Relaxed point defects in Zn2SiO4 (Pbca)

Each is one defect in a periodic cell, named by the atoms that it adds and removes. Nearby atoms may have rearranged, and its site needn't be the most stable one. Unless it was free, the lattice is the bulk crystal's, which may come from another functional.

Au in place of one Si atom (AuO64Si15Zn32, charge -2, atomic moments summing to 0.9 μB), loosely relaxed in r2SCAN:
112
Lattice="-6.1083 0 -9.6763 -6.1083 0 9.6763 -6.1083 10.9044 0" pbc="T T T"
Si -11.398 9.532 -8.494
Zn -9.623 7.137 -8.034
O -11.228 8.171 -7.586
O -9.751 5.278 -7.479
O -11.622 10.741 -7.418
O -7.119 2.704 -6.93
Zn -8.816 1.74 -6.594
Si -6.878 4.052 -6.007
Zn -10.007 4.804 -5.604
Zn -11.154 10.175 -5.621
O -5.559 3.866 -5.078
O -8.145 4.395 -5.046
O -7.529 7.627 -4.993
O -9.605 9.266 -4.953
O -13.045 9.817 -5.049
O -5.166 1.044 -4.631
O -8.643 1.506 -4.623
O -12.623 6.944 -4.648
O -10.059 6.432 -4.504
Zn -7.005 0.663 -4.042
Zn -8.06 6.099 -3.87
Si -3.897 1.371 -3.671
Si -9.95 1.387 -3.646
Si -11.363 6.772 -3.627
Zn -11.856 3.724 -3.071
Zn -5.812 3.763 -3.038
Zn -9.527 9.141 -3.004
O -6.135 5.62 -2.895
O -4.143 2.718 -2.747
O -10.163 2.753 -2.748
O -11.189 8.118 -2.68
O -3.655 0.148 -2.61
O -9.709 0.183 -2.569
O -11.725 5.589 -2.548
O -6.701 0.106 -2.208
O -7.168 2.65 -2.058
O -8.801 5.656 -2.094
O -14.236 8.113 -2.064
O -8.21 8.226 -1.932
Zn -8.788 3.741 -1.752
Zn -12.586 9.133 -1.765
Zn -6.52 9.252 -1.769
Zn -5.298 6.566 -1.393
Si -14.479 6.745 -1.173
Si -6.958 1.306 -1.12
Si -8.396 6.852 -1.045
Zn -3.978 0.698 -0.779
Zn -10.06 0.652 -0.714
Zn -11.248 6.141 -0.731
O -6.997 6.556 -0.264
O -15.841 6.834 -0.289
O -2.132 1.092 -0.202
O -5.638 1.439 -0.17
O -11.737 1.467 -0.171
O -13.187 6.449 -0.207
O -8.219 0.994 -0.139
O -9.641 6.944 0.004
O -8.595 3.934 0.209
O -2.565 3.917 0.167
O -11.22 4.32 0.221
O -5.156 4.266 0.153
O -12.662 9.425 0.188
O -6.597 9.461 0.22
O -10.054 9.83 0.206
O -16.19 9.791 0.263
Zn -13.099 4.618 0.725
Zn -6.906 4.817 0.689
Zn -8.241 10.213 0.827
Zn -14.342 10.069 0.968
Si -3.89 4.062 1.118
Si -11.351 9.537 1.143
Si -9.911 4.012 1.162
Zn -11.834 1.706 1.813
Zn -5.738 1.72 1.787
O -10.11 2.621 2.026
O -11.206 8.162 2.037
O -4.05 2.711 2.073
Zn -9.544 7.096 2.061
O -11.548 10.742 2.231
O -9.708 5.186 2.263
O -14.307 8.268 2.408
O -12.771 5.235 2.555
O -6.689 5.267 2.599
Zn -12.753 7.133 2.715
O -8.546 10.763 2.663
O -7.098 2.667 2.808
O -8.102 8.212 2.783
O -14.723 10.623 2.781
Zn -8.762 1.602 3.063
Zn -6.453 7.147 3.07
Si -6.888 4.05 3.681
Si -8.264 9.548 3.731
Si -14.336 9.264 3.815
Zn -10.01 4.7 4.132
Zn -11.207 10.209 4.081
O -5.562 3.954 4.634
O -13.057 9.977 4.593
O -8.144 4.319 4.674
O -9.762 6.586 4.678
O -9.546 9.47 4.739
Au -11.622 7.256 5.028
O -5.13 1.106 5.079
O -8.695 1.551 5.067
Zn -7.017 0.767 5.581
Zn -8.165 6.163 5.622
Zn -9.577 9.147 6.737
O -11.189 8.252 7.221
O -6.733 0.21 7.432
O -8.625 5.558 7.401
O -7.117 2.762 7.643
Zn -8.852 3.694 7.878
Si -6.94 1.388 8.537

Au in place of one Si atom (AuO64Si15Zn32, atomic moments summing to 0.9 μB), loosely relaxed in r2SCAN:
112
Lattice="-6.1083 0 -9.6763 -6.1083 0 9.6763 -6.1083 10.9044 0" pbc="T T T"
Si -11.372 9.564 -8.513
Zn -9.458 7.171 -7.849
O -11.148 8.185 -7.64
O -9.694 5.29 -7.415
O -11.605 10.756 -7.415
O -7.116 2.753 -6.903
Zn -8.821 1.772 -6.63
Si -6.849 4.104 -5.991
Zn -11.308 10.203 -5.577
Zn -9.936 4.812 -5.543
O -5.518 3.962 -5.043
O -8.093 4.393 -4.978
O -9.641 9.417 -5.006
O -13.162 9.839 -5.021
O -12.451 6.999 -4.778
O -8.732 1.511 -4.663
O -5.234 1.084 -4.604
O -9.858 6.531 -4.507
Zn -7.093 0.706 -4.032
Zn -7.955 6.119 -3.855
Si -10.033 1.376 -3.692
Si -3.916 1.377 -3.7
Si -11.238 6.822 -3.704
Zn -11.899 3.7 -3.113
Zn -5.821 3.68 -3.029
Zn -9.503 9.2 -3.027
O -10.229 2.725 -2.766
O -4.102 2.747 -2.796
O -11.679 5.593 -2.706
O -11.146 8.147 -2.728
O -9.781 0.179 -2.605
O -3.65 0.18 -2.615
O -5.959 5.496 -2.339
O -6.709 0.108 -2.216
O -7.21 2.641 -2.135
O -8.705 5.629 -2.116
O -14.272 8.189 -2.133
O -8.188 8.181 -2.009
Zn -8.839 3.716 -1.819
Zn -12.565 9.133 -1.814
Zn -6.538 9.212 -1.744
Si -6.971 1.331 -1.163
Si -14.572 6.846 -1.248
Si -8.438 6.852 -1.056
Zn -11.305 6.101 -0.853
Zn -10.119 0.72 -0.766
Zn -4 0.711 -0.778
Zn -5.325 6.395 -0.689
O -13.235 6.341 -0.493
O -8.252 1.048 -0.203
O -2.163 1.121 -0.193
O -11.777 1.514 -0.177
O -5.659 1.511 -0.211
O -15.746 6.934 -0.139
O -9.763 6.979 -0.117
O -7.179 6.6 -0.049
O -8.695 3.887 0.145
O -2.636 4.023 0.119
O -11.308 4.355 0.204
O -12.687 9.34 0.174
O -6.595 9.476 0.229
O -16.19 9.857 0.218
O -10.088 9.853 0.219
O -5.224 4.468 0.264
Zn -13.172 4.74 0.763
Zn -7.088 4.74 0.776
Zn -14.322 10.182 0.77
Zn -8.252 10.236 0.831
Si -9.994 4.039 1.113
Si -3.911 4.129 1.147
Si -11.384 9.524 1.148
Zn -11.88 1.718 1.807
Zn -5.734 1.725 1.76
Zn -9.515 7.152 1.897
O -4.066 2.737 2.021
O -10.179 2.693 2.055
O -11.171 8.204 2.105
O -9.683 5.234 2.176
O -11.667 10.747 2.204
O -12.763 5.307 2.587
O -6.71 5.29 2.615
O -14.663 10.704 2.612
O -8.111 8.242 2.74
O -8.615 10.779 2.658
O -7.097 2.7 2.763
O -14.199 8.132 2.832
Zn -6.447 7.194 2.926
Zn -8.787 1.693 3.007
Zn -12.474 7.175 3.114
Si -6.837 4.049 3.667
Si -14.434 9.51 3.708
Si -8.351 9.551 3.716
Zn -9.923 4.646 4.001
Zn -11.3 10.205 4.036
O -9.623 6.649 4.512
O -5.505 3.955 4.6
O -8.093 4.299 4.693
O -9.66 9.423 4.697
O -13.142 9.809 4.657
O -8.728 1.484 4.989
O -12.462 6.917 5.044
O -5.228 1.075 5.054
Zn -7.96 6.18 5.437
Zn -7.08 0.694 5.614
Au -10.839 6.405 6.056
Zn -9.641 9.193 6.68
O -9.01 5.758 7.212
O -6.754 0.191 7.46
O -11.106 8.159 7.503
O -7.177 2.776 7.61
Zn -8.878 3.764 7.857
Si -6.981 1.41 8.533

Au in place of one Si atom (AuO64Si15Zn32, charge +2, atomic moments summing to 0.9 μB), loosely relaxed in r2SCAN:
112
Lattice="-6.1083 0 -9.6763 -6.1083 0 9.6763 -6.1083 10.9044 0" pbc="T T T"
Si -11.42 9.579 -8.523
Zn -9.615 7.162 -7.848
O -11.234 8.199 -7.646
O -9.737 5.289 -7.46
O -11.593 10.761 -7.412
O -7.182 2.769 -6.931
Zn -8.884 1.77 -6.594
Si -6.909 4.157 -6.075
Zn -10.08 4.784 -5.63
Zn -11.322 10.169 -5.581
O -5.595 3.981 -5.11
O -8.155 4.517 -5.088
O -9.647 9.368 -5.048
O -13.185 9.798 -5.001
O -12.639 6.93 -4.705
O -5.241 1.077 -4.618
O -8.746 1.496 -4.625
O -10.037 6.527 -4.585
Zn -7.108 0.657 -4.036
Zn -8.233 6.119 -3.953
Si -3.902 1.34 -3.722
O -5.997 6.273 -3.688
Si -11.373 6.817 -3.689
Si -10.035 1.34 -3.632
Zn -5.823 3.507 -3.215
Zn -11.914 3.73 -3.075
Zn -9.55 9.184 -3.073
O -4.08 2.725 -2.834
O -11.194 8.165 -2.766
O -10.249 2.719 -2.737
O -3.66 0.152 -2.628
O -5.618 5.444 -2.63
O -11.663 5.613 -2.616
O -9.757 0.224 -2.477
O -6.709 0.135 -2.21
O -7.184 2.668 -2.16
O -8.595 5.585 -2.161
O -8.198 8.125 -2.138
O -14.206 8.208 -1.911
Zn -8.834 3.7 -1.834
Zn -12.512 9.186 -1.799
Zn -15.766 9.342 -1.795
Zn -6.704 9.3 -1.698
Si -6.953 1.367 -1.171
Si -14.389 6.793 -1.104
Si -8.368 6.832 -1.117
Zn -5.191 6.398 -0.881
Zn -3.993 0.75 -0.807
Zn -11.22 6.087 -0.799
Zn -10.11 1.051 -0.71
O -8.24 1.102 -0.198
O -2.187 1.15 -0.156
O -5.648 1.543 -0.219
O -7.018 6.588 -0.241
O -15.709 6.949 -0.159
O -11.832 1.534 -0.116
O -13.103 6.476 -0.107
O -9.64 6.942 -0.115
O -8.608 3.878 0.115
O -2.598 4.008 0.103
O -11.219 4.281 0.121
O -5.158 4.496 0.12
O -12.69 9.402 0.196
O -16.225 9.875 0.168
O -10.072 9.888 0.177
O -6.661 9.508 0.255
Zn -13.067 4.43 0.687
Zn -7.003 4.783 0.722
Zn -14.323 10.26 0.775
Zn -8.293 10.301 0.907
Si -9.919 3.983 1.07
Si -3.896 4.13 1.089
Si -11.351 9.587 1.121
Zn -5.75 1.762 1.744
Zn -11.894 1.716 1.877
Zn -12.78 7.139 1.911
O -10.146 2.628 1.987
O -4.08 2.761 1.999
Zn -9.552 7.095 1.966
O -11.18 8.212 2.011
O -9.669 5.174 2.129
O -11.622 10.786 2.199
O -12.74 5.287 2.468
O -6.693 5.272 2.588
O -14.632 10.669 2.614
O -7.121 2.691 2.753
O -14.263 8.073 2.769
O -8.138 8.208 2.763
O -8.73 10.734 2.767
Zn -8.778 1.657 3.008
Zn -6.483 7.165 2.999
Si -6.908 4.047 3.655
Si -14.427 9.443 3.679
Si -8.377 9.479 3.766
Zn -10.017 4.607 3.944
Zn -11.323 10.245 4.016
O -9.745 6.568 4.286
O -5.601 3.947 4.633
O -8.203 4.292 4.629
O -13.134 9.696 4.651
O -9.735 9.269 4.751
O -8.716 1.425 4.971
O -5.218 1.012 5.108
Zn -8.176 6.099 5.525
Zn -7.087 0.631 5.612
Au -10.749 7.654 5.562
O -8.562 5.675 7.398
O -11.249 8.362 7.398
O -6.795 0.237 7.476
O -7.163 2.8 7.65
Zn -8.868 3.771 7.812
Si -7.013 1.437 8.56

Ta in place of one Si atom (O64Si15TaZn32, charge +1), relaxed in r2SCAN:
112
Lattice="-6.1083 0 -9.6763 -6.1083 0 9.6763 -6.1083 10.9044 0" pbc="T T T"
Si -11.391 9.55 -8.492
Zn -9.541 7.184 -7.878
O -11.205 8.183 -7.593
O -9.749 5.299 -7.458
O -11.619 10.757 -7.411
O -7.107 2.722 -6.862
Zn -8.807 1.737 -6.602
Si -6.945 4.11 -5.998
Zn -10.112 4.73 -5.64
Zn -11.28 10.192 -5.583
O -8.251 4.378 -5.067
O -5.646 4.108 -4.986
O -9.611 9.408 -5.022
O -13.144 9.82 -5.031
O -10.111 6.53 -4.665
O -12.679 6.972 -4.677
O -5.198 1.096 -4.614
O -8.693 1.503 -4.641
Zn -8.318 6.132 -4.078
Zn -7.051 0.693 -4.048
Si -3.874 1.346 -3.696
Si -10.002 1.405 -3.675
Si -11.383 6.837 -3.702
Zn -5.786 3.589 -3.058
Zn -9.464 9.166 -3.054
Zn -11.885 3.736 -3.039
Zn -15.5 9.294 -2.988
O -4.065 2.707 -2.781
O -10.204 2.766 -2.776
O -11.152 8.175 -2.772
O -3.631 0.137 -2.623
O -9.745 0.222 -2.576
O -11.656 5.627 -2.632
O -5.521 5.47 -2.503
O -6.715 0.121 -2.22
O -8.544 5.606 -2.237
O -7.171 2.675 -2.086
O -14.218 8.185 -2.063
O -8.072 8.156 -2.1
Zn -8.823 3.724 -1.807
Zn -12.51 9.159 -1.783
Zn -6.485 9.274 -1.703
Si -14.447 6.829 -1.161
Si -8.311 6.818 -1.158
Si -6.961 1.332 -1.146
Zn -3.985 0.7 -0.796
Zn -11.282 6.162 -0.795
Zn -10.111 0.721 -0.736
Zn -5.179 6.115 -0.655
O -8.246 1.059 -0.189
O -2.15 1.109 -0.199
O -5.642 1.477 -0.198
O -13.148 6.502 -0.237
O -7.03 6.517 -0.197
O -9.625 6.949 -0.204
O -15.747 6.953 -0.182
O -11.763 1.513 -0.146
O -8.707 3.933 0.155
O -2.615 3.964 0.163
O -11.299 4.37 0.181
O -12.676 9.402 0.177
O -6.606 9.442 0.236
O -16.211 9.832 0.229
O -10.071 9.829 0.204
O -5.217 4.335 0.259
Zn -13.154 4.7 0.726
Zn -7.078 4.713 0.8
Zn -14.341 10.17 0.781
Zn -8.249 10.252 0.826
Si -10.006 4.087 1.123
Si -11.369 9.542 1.141
Si -3.893 4.069 1.169
Zn -11.863 1.724 1.827
Zn -5.745 1.715 1.768
Zn -9.49 7.188 1.779
O -4.07 2.726 2.101
O -10.198 2.772 2.114
O -11.177 8.18 2.054
O -9.74 5.305 2.181
O -11.616 10.747 2.217
O -12.814 5.276 2.558
O -6.71 5.286 2.623
O -14.673 10.76 2.605
O -7.12 2.716 2.722
O -14.264 8.222 2.694
O -8.608 10.752 2.661
Zn -12.634 7.169 2.817
O -8.14 8.193 2.764
Zn -8.802 1.719 3.016
Zn -6.47 7.174 3.026
Si -6.918 4.044 3.668
Si -14.424 9.547 3.671
Si -8.338 9.524 3.711
Zn -10.026 4.595 3.962
Zn -11.257 10.241 4.049
O -8.219 4.281 4.625
O -13.115 9.817 4.607
O -5.633 3.942 4.659
O -9.641 9.38 4.702
O -9.897 6.48 4.867
O -12.845 6.986 4.86
O -8.692 1.467 4.995
O -5.186 1.086 5.063
Zn -7.04 0.691 5.61
Zn -8.104 6.033 5.605
Ta -11.351 6.835 5.944
O -11.146 8.357 7.018
O -8.657 5.642 7.418
O -6.709 0.214 7.462
O -7.145 2.778 7.64
Zn -8.849 3.74 7.876
Si -6.956 1.416 8.547

Ta in place of one Si atom (O64Si15TaZn32, charge -1), loosely relaxed in r2SCAN:
112
Lattice="-6.1083 0 -9.6763 -6.1083 0 9.6763 -6.1083 10.9044 0" pbc="T T T"
Si -11.439 9.542 -8.507
Zn -9.566 7.165 -7.866
O -11.247 8.168 -7.622
O -9.77 5.279 -7.415
O -11.66 10.757 -7.436
O -7.144 2.715 -6.921
Zn -8.83 1.719 -6.591
Si -6.943 4.064 -5.988
Zn -11.343 10.229 -5.606
Zn -10.026 4.783 -5.543
O -9.748 9.355 -5.07
O -5.62 3.946 -5.036
O -8.225 4.277 -5.022
O -13.141 9.821 -5.014
O -12.606 6.901 -4.661
O -5.247 1.1 -4.613
O -8.733 1.481 -4.641
O -9.984 6.507 -4.554
Zn -7.959 6.167 -4.08
Zn -7.092 0.71 -4.031
Si -10.048 1.345 -3.685
Si -3.929 1.36 -3.695
Si -11.308 6.797 -3.669
Zn -9.471 9.139 -3.107
Zn -11.889 3.744 -3.044
Zn -5.814 3.683 -3.046
O -10.242 2.707 -2.766
O -3.649 0.121 -2.665
O -4.129 2.668 -2.708
O -11.161 8.159 -2.749
O -9.766 0.185 -2.567
O -11.619 5.608 -2.583
O -5.449 5.483 -2.55
O -6.72 0.147 -2.217
O -8.587 5.597 -2.229
O -7.19 2.682 -2.087
O -14.236 8.162 -2.054
O -8.14 8.196 -2.036
Zn -8.85 3.734 -1.839
Zn -12.545 9.167 -1.841
Zn -6.55 9.299 -1.705
Si -8.31 6.8 -1.169
Si -6.989 1.35 -1.136
Si -14.422 6.809 -1.133
Zn -4.032 0.75 -0.856
Zn -10.146 0.738 -0.752
Zn -5.155 6.113 -0.77
Zn -11.267 6.191 -0.743
O -8.289 1.069 -0.2
O -2.19 1.137 -0.225
O -11.797 1.53 -0.156
O -5.685 1.482 -0.163
O -13.129 6.531 -0.181
O -7.005 6.519 -0.226
O -15.727 6.922 -0.163
O -9.586 6.907 -0.169
O -12.733 9.481 0.109
O -10.115 9.901 0.139
O -8.696 3.921 0.156
O -2.614 3.966 0.198
O -11.298 4.376 0.216
O -6.665 9.458 0.242
O -16.266 9.832 0.206
O -5.2 4.346 0.255
Zn -13.155 4.711 0.758
Zn -7.057 4.74 0.759
Zn -14.396 10.174 0.764
Zn -8.309 10.278 0.799
Si -9.988 4.076 1.133
Si -11.404 9.51 1.055
Si -3.907 4.061 1.192
O -11.214 8.038 1.698
Zn -5.718 1.599 1.831
Zn -11.876 1.729 1.817
Zn -9.489 7.159 1.81
O -10.193 2.731 2.074
O -4.083 2.686 2.081
O -9.708 5.263 2.216
O -11.636 10.607 2.254
O -12.846 5.278 2.605
O -6.696 5.26 2.608
O -14.794 10.764 2.574
O -14.302 8.242 2.695
O -8.588 10.736 2.652
O -7.079 2.665 2.758
Zn -12.628 7.185 2.771
O -8.166 8.164 2.831
Zn -8.802 1.733 3.018
Zn -6.479 7.153 3.054
Si -6.87 4.024 3.667
Si -8.343 9.532 3.74
Si -14.541 9.565 3.664
Zn -10.005 4.582 4.025
Zn -11.409 9.961 4.123
O -11.839 7.998 4.301
O -5.574 3.931 4.649
O -8.153 4.26 4.636
O -13.36 9.985 4.676
O -9.588 9.462 4.768
O -5.217 1.003 5.048
O -8.764 1.554 4.994
O -9.911 6.299 4.994
Zn -7.084 0.8 5.606
Zn -8.104 6.035 5.63
Ta -11.474 6.969 5.818
Zn -9.485 9.223 6.725
O -11.22 8.327 7.125
O -6.735 0.243 7.454
O -8.52 5.592 7.474
O -7.173 2.793 7.623
Zn -8.899 3.738 7.901
Si -6.987 1.437 8.536

Mn in place of one Si atom (MnO64Si15Zn32, charge +3), relaxed in r2SCAN:
112
Lattice="-6.1083 0 -9.6763 -6.1083 0 9.6763 -6.1083 10.9044 0" pbc="T T T"
Si -11.366 9.553 -8.51
Zn -9.536 7.185 -7.846
O -11.192 8.189 -7.6
O -9.758 5.303 -7.459
O -11.598 10.768 -7.438
O -7.129 2.749 -6.879
Zn -8.824 1.735 -6.608
Si -6.974 4.118 -5.996
Zn -10.164 4.732 -5.649
Zn -11.268 10.205 -5.605
O -8.276 4.422 -5.071
O -5.683 4.1 -4.971
O -9.611 9.419 -5.005
O -13.121 9.817 -5.035
O -10.139 6.54 -4.663
O -12.722 6.955 -4.663
O -5.183 1.115 -4.627
O -8.681 1.508 -4.639
Zn -7.035 0.689 -4.063
Zn -8.362 6.129 -4.075
Si -10 1.379 -3.688
Si -3.86 1.368 -3.708
Si -11.414 6.842 -3.692
Zn -5.802 3.568 -3.099
Zn -15.447 9.267 -3.053
Zn -11.872 3.73 -3.03
Zn -9.524 9.195 -3.036
O -10.205 2.727 -2.765
O -4.059 2.757 -2.823
O -11.185 8.181 -2.766
O -9.767 0.164 -2.606
O -3.613 0.177 -2.617
O -11.66 5.626 -2.622
O -5.51 5.638 -2.577
O -6.71 0.158 -2.222
O -8.496 5.568 -2.25
O -8.099 8.136 -2.138
O -14.231 8.17 -2.071
O -7.137 2.733 -2.039
Zn -8.845 3.69 -1.781
Zn -12.527 9.19 -1.782
Zn -6.571 9.275 -1.732
Si -14.451 6.823 -1.152
Si -8.316 6.8 -1.183
Si -6.937 1.358 -1.132
Zn -10.096 0.704 -0.763
Zn -3.962 0.717 -0.783
Zn -11.3 6.165 -0.79
Zn -5.188 6.179 -0.585
O -8.241 1.084 -0.195
O -2.114 1.099 -0.202
O -5.622 1.485 -0.178
O -13.163 6.51 -0.205
O -7.025 6.506 -0.231
O -9.617 6.926 -0.222
O -15.753 6.971 -0.179
O -11.729 1.52 -0.146
O -8.728 3.953 0.179
O -2.615 3.951 0.171
O -11.314 4.38 0.209
O -5.206 4.365 0.222
O -12.66 9.402 0.179
O -6.578 9.425 0.205
O -16.182 9.823 0.212
O -10.042 9.841 0.196
Zn -13.165 4.679 0.742
Zn -7.067 4.672 0.797
Zn -14.322 10.192 0.758
Zn -8.214 10.254 0.824
Si -11.343 9.564 1.129
Si -10.018 4.13 1.151
Si -3.899 4.075 1.165
Zn -9.446 7.206 1.748
Zn -11.866 1.74 1.824
Zn -5.747 1.717 1.797
O -11.133 8.198 2.04
O -4.09 2.746 2.112
O -10.205 2.835 2.205
O -9.78 5.352 2.22
O -11.602 10.75 2.222
O -12.812 5.297 2.582
O -6.707 5.296 2.604
O -14.624 10.699 2.611
O -7.153 2.736 2.715
Zn -12.586 7.164 2.664
O -8.113 8.193 2.75
O -8.589 10.755 2.657
O -14.243 8.123 2.814
Zn -8.784 1.661 2.994
Zn -6.449 7.178 3.036
Si -6.954 4.069 3.655
Si -14.408 9.505 3.708
Si -8.306 9.524 3.697
Zn -10.083 4.361 3.886
Zn -11.245 10.208 4.044
O -8.287 4.354 4.582
O -5.69 3.958 4.67
O -9.615 9.351 4.682
O -13.094 9.762 4.651
O -5.176 1.069 5.035
O -8.67 1.479 4.986
O -12.716 6.956 5.037
O -10.09 6.58 5.108
Zn -7.023 0.69 5.599
Zn -8.117 5.992 5.653
Mn -11.404 6.845 6.005
O -11.221 8.241 6.882
O -8.653 5.614 7.444
O -6.665 0.206 7.453
O -7.128 2.762 7.634
Zn -8.829 3.7 7.9
Si -6.92 1.41 8.548

Mn in place of one Si atom (MnO64Si15Zn32, charge -1, atomic moments summing to 3.8 μB), loosely relaxed in r2SCAN:
112
Lattice="-6.1083 0 -9.6763 -6.1083 0 9.6763 -6.1083 10.9044 0" pbc="T T T"
Si -11.419 9.55 -8.493
Zn -9.505 7.185 -7.885
O -11.204 8.18 -7.599
O -9.739 5.306 -7.428
O -11.648 10.757 -7.411
O -7.159 2.712 -6.899
Zn -8.848 1.729 -6.607
Si -6.943 4.078 -5.994
Zn -10.086 4.759 -5.598
Zn -11.304 10.173 -5.594
O -9.628 9.394 -5.052
O -5.649 3.922 -5.015
O -8.233 4.391 -5.049
O -13.157 9.81 -5.019
O -12.673 6.895 -4.66
O -5.207 1.052 -4.625
O -8.72 1.494 -4.636
O -10.067 6.548 -4.636
Zn -7.064 0.705 -4.061
Zn -8.182 6.23 -4.109
Si -3.9 1.32 -3.69
Si -10.027 1.368 -3.667
Si -11.368 6.8 -3.691
Zn -9.502 9.133 -3.084
Zn -11.924 3.734 -3.037
Zn -5.737 3.697 -3.021
O -10.224 2.729 -2.757
O -11.199 8.165 -2.78
O -4.081 2.628 -2.721
O -3.655 0.094 -2.637
O -9.796 0.166 -2.585
O -11.525 5.585 -2.613
O -4.988 5.363 -2.505
O -8.471 5.63 -2.263
O -6.7 0.164 -2.235
O -7.157 2.711 -2.107
O -14.246 8.222 -2.038
O -8.164 8.205 -2.046
Zn -8.82 3.755 -1.865
Zn -12.557 9.191 -1.825
Zn -6.523 9.258 -1.714
Si -6.968 1.371 -1.164
Si -14.353 6.837 -1.153
Si -8.296 6.831 -1.156
Zn -10.138 0.729 -0.755
Zn -4.015 0.715 -0.826
Zn -11.23 6.154 -0.781
Zn -5.134 6.289 -0.834
O -8.269 1.073 -0.232
O -2.187 1.113 -0.196
O -11.801 1.508 -0.163
O -5.665 1.497 -0.191
O -6.985 6.549 -0.234
O -13.052 6.568 -0.202
O -15.637 6.903 -0.154
O -9.581 6.905 -0.156
O -8.675 3.945 0.116
O -2.597 3.998 0.163
O -11.288 4.347 0.176
O -5.193 4.404 0.247
O -12.69 9.443 0.156
O -16.24 9.846 0.231
O -10.095 9.847 0.194
O -6.643 9.457 0.257
Zn -13.143 4.755 0.744
Zn -7.033 4.77 0.748
Zn -14.366 10.179 0.756
Zn -8.285 10.253 0.831
Si -9.977 4.052 1.094
Si -11.388 9.541 1.132
Si -3.89 4.11 1.156
Zn -11.889 1.728 1.814
Zn -5.742 1.723 1.774
Zn -9.519 7.136 1.869
O -10.18 2.697 2.019
O -11.185 8.178 2.029
O -4.072 2.739 2.068
O -9.712 5.238 2.174
O -11.623 10.743 2.221
O -12.787 5.267 2.588
O -6.721 5.289 2.611
O -14.707 10.767 2.582
O -7.114 2.708 2.744
O -14.236 8.235 2.676
O -8.638 10.731 2.682
O -8.151 8.176 2.809
Zn -8.808 1.733 3.026
Zn -12.561 7.173 2.995
Zn -6.461 7.169 3.051
Si -14.436 9.552 3.647
Si -6.929 4.059 3.672
Si -8.368 9.511 3.751
Zn -10.085 4.644 4.005
Zn -11.284 10.191 4.059
O -8.227 4.275 4.621
O -13.152 9.882 4.587
O -5.629 3.955 4.655
O -9.991 6.455 4.721
O -9.663 9.39 4.746
O -12.775 7.132 4.9
O -8.724 1.466 4.996
O -5.206 1.079 5.056
Zn -8.274 6.125 5.538
Zn -7.062 0.714 5.611
Mn -11.296 6.786 5.983
Zn -9.649 9.147 6.774
O -11.237 8.151 7.334
O -8.354 5.64 7.419
O -6.759 0.212 7.462
O -7.194 2.775 7.624
Zn -8.922 3.829 7.842
Si -7.002 1.422 8.538

Mn in place of one Si atom (MnO64Si15Zn32, charge -2, atomic moments summing to 4.6 μB), loosely relaxed in r2SCAN:
112
Lattice="-6.1083 0 -9.6763 -6.1083 0 9.6763 -6.1083 10.9044 0" pbc="T T T"
Si -11.415 9.544 -8.487
Zn -9.519 7.169 -7.934
O -11.2 8.17 -7.604
O -9.767 5.302 -7.45
O -11.641 10.743 -7.397
O -7.161 2.701 -6.925
Zn -8.858 1.757 -6.604
Si -6.947 4.069 -6.016
Zn -10.086 4.766 -5.613
Zn -11.287 10.181 -5.576
O -5.651 3.881 -5.051
O -8.247 4.335 -5.071
O -9.621 9.384 -5.045
O -13.135 9.845 -4.999
O -12.649 6.918 -4.662
O -5.211 1.056 -4.622
O -8.727 1.502 -4.636
O -10.069 6.52 -4.616
Zn -7.064 0.737 -4.043
Zn -8.188 6.161 -4.046
Si -3.912 1.322 -3.679
Si -10.031 1.389 -3.665
Si -11.362 6.797 -3.674
Zn -9.475 9.131 -3.08
Zn -11.946 3.749 -3.029
Zn -5.782 3.725 -3.015
O -10.236 2.758 -2.771
O -11.173 8.165 -2.769
O -4.109 2.624 -2.715
O -3.676 0.09 -2.629
O -9.783 0.207 -2.568
O -5.067 5.385 -2.634
O -11.553 5.598 -2.584
O -6.702 0.149 -2.224
O -8.556 5.649 -2.2
O -7.187 2.677 -2.123
O -14.197 8.231 -2.027
O -8.184 8.229 -1.978
Zn -8.826 3.757 -1.851
Zn -12.511 9.19 -1.794
Zn -6.511 9.258 -1.721
Si -6.981 1.357 -1.157
Si -14.343 6.831 -1.173
Si -8.321 6.849 -1.089
Zn -5.145 6.378 -1.023
Zn -4.029 0.704 -0.809
Zn -10.151 0.727 -0.73
Zn -11.188 6.161 -0.74
O -8.274 1.051 -0.22
O -2.203 1.097 -0.196
O -11.828 1.495 -0.179
O -5.681 1.488 -0.183
O -13.048 6.537 -0.222
O -6.958 6.561 -0.247
O -15.64 6.879 -0.193
O -9.568 6.899 -0.046
O -8.643 3.916 0.12
O -2.603 3.994 0.137
O -11.265 4.309 0.146
O -5.2 4.378 0.21
O -12.678 9.425 0.184
O -10.099 9.839 0.216
O -6.631 9.472 0.256
O -16.226 9.851 0.255
Zn -13.125 4.72 0.704
Zn -7.009 4.805 0.726
Zn -14.353 10.167 0.778
Zn -8.287 10.216 0.843
Si -9.963 3.989 1.076
Si -3.903 4.11 1.123
Si -11.379 9.522 1.167
Zn -11.913 1.702 1.799
Zn -5.747 1.724 1.782
O -10.167 2.593 1.935
O -4.077 2.742 2.051
O -11.207 8.173 2.088
O -9.726 5.121 2.196
Zn -9.581 7.047 2.245
O -11.61 10.743 2.24
O -12.81 5.247 2.55
O -6.755 5.288 2.618
O -14.266 8.244 2.64
O -14.689 10.768 2.6
O -8.611 10.771 2.684
O -7.115 2.696 2.772
O -8.099 8.246 2.784
Zn -8.816 1.732 3.033
Zn -12.627 7.154 3.018
Zn -6.458 7.169 3.046
Si -14.436 9.536 3.646
Si -6.945 4.059 3.685
Si -8.331 9.555 3.752
Zn -10.102 4.661 4.072
Zn -11.277 10.168 4.078
O -9.808 6.575 4.406
O -13.149 9.857 4.592
O -5.634 3.967 4.656
O -8.229 4.261 4.657
O -9.623 9.437 4.753
O -12.861 7.026 4.884
O -8.734 1.459 5.004
O -5.208 1.075 5.062
Zn -8.276 6.172 5.493
Zn -7.064 0.71 5.595
Mn -11.135 7.006 5.82
Zn -9.586 9.194 6.807
O -6.791 0.213 7.446
O -8.368 5.66 7.369
O -11.149 8.241 7.408
O -7.221 2.78 7.622
Zn -8.965 3.861 7.805
Si -7.032 1.418 8.526
